Relaxed crystal structures

B2O3 (R-3c), relaxed in PBE:
{"group": "R-3c", "cell": {"a": 4.199, "c": 12.464}, "sites": [["B", "6b", 0, 0, 0], ["B", "6a", 0, 0, 0.25], ["O", "18e", 0.3304, 0, 0.25]]}

BeBO3 (P2/c), relaxed in PBE:
{"group": "P2/c", "cell": {"a": 7.973, "b": 4.504, "c": 5.111, "beta": 91.81}, "sites": [["Be", "4g", 0.1647, 0.1864, 0.1768], ["B", "2e", 0, 0.7095, 0.25], ["B", "2f", 0.5, 0.2199, 0.25], ["O", "2e", 0, 0.402, 0.25], ["O", "2f", 0.5, 0.9093, 0.25], ["O", "4g", 0.135, 0.126, 0.8511], ["O", "4g", 0.3432, 0.3335, 0.2436]]}

BeCO3 (R-3c), no spin, relaxed in PBE:
{"group": "R-3c", "cell": {"a": 4.327, "c": 13.607}, "sites": [["Be", "6b", 0, 0, 0], ["C", "6a", 0, 0, 0.25], ["O", "18e", 0.2986, 0, 0.25]]}

CoBO3 (R-3c), relaxed in PBE:
{"group": "R-3c", "cell": {"a": 4.485, "c": 13.83}, "sites": [["Co", "6b", 0, 0, 0], ["B", "6a", 0, 0, 0.25], ["O", "18e", 0.3079, 0, 0.25]]}

SiBO3 (R-3c), relaxed in PBE:
{"group": "R-3c", "cell": {"a": 4.593, "c": 14.895}, "sites": [["Si", "6b", 0, 0, 0], ["B", "6a", 0, 0, 0.25], ["O", "18e", 0.3039, 0, 0.25]]}
